Relaxed point defects in NdNiMg5 (Cmcm)

Each is one defect in a periodic cell, named by the atoms that it adds and removes. Nearby atoms may have rearranged, and its site needn't be the most stable one. Unless it was free, the lattice is the bulk crystal's, which may come from another functional.

One interstitial H atom (HMg20Nd4Ni4), relaxed in r2SCAN with the lattice free:
29
Lattice="6.6037 -5.062 0.0023 -8.807 -0.0032 -0.0004 13.2099 0.012 -13.8134" pbc="T T T"
Mg 11.014 -5.01 -13.808
Mg 6.605 -2.065 -12.819
Mg 11.008 -2.053 -12.767
Mg 8.804 -4.042 -11.87
Mg 13.21 -4.004 -11.877
H 6.605 -1.671 -10.779
Ni 6.589 -3.223 -10.384
Ni 11.02 -3.239 -10.357
Nd 4.395 -1.057 -10.366
Nd 8.818 -1.095 -10.367
Mg 8.787 -4.026 -8.857
Mg 13.229 -3.998 -8.853
Mg 2.203 -2.055 -7.957
Mg 6.604 -2.055 -7.937
Mg 6.594 -5.026 -6.907
Mg 11.018 -5.011 -6.935
Mg 4.401 -2.906 -5.857
Mg 8.81 -2.915 -5.866
Mg -2.21 -0.948 -4.955
Mg 2.21 -0.944 -4.967
Nd 2.2 -3.906 -3.455
Nd 6.603 -3.906 -3.46
Ni 0.001 -1.727 -3.471
Ni 4.403 -1.73 -3.438
Mg 2.201 -0.948 -1.959
Mg -2.201 -0.949 -1.947
Mg -0.006 -2.91 -1.058
Mg 4.409 -2.921 -1.043
Mg 2.193 -5.026 0.001
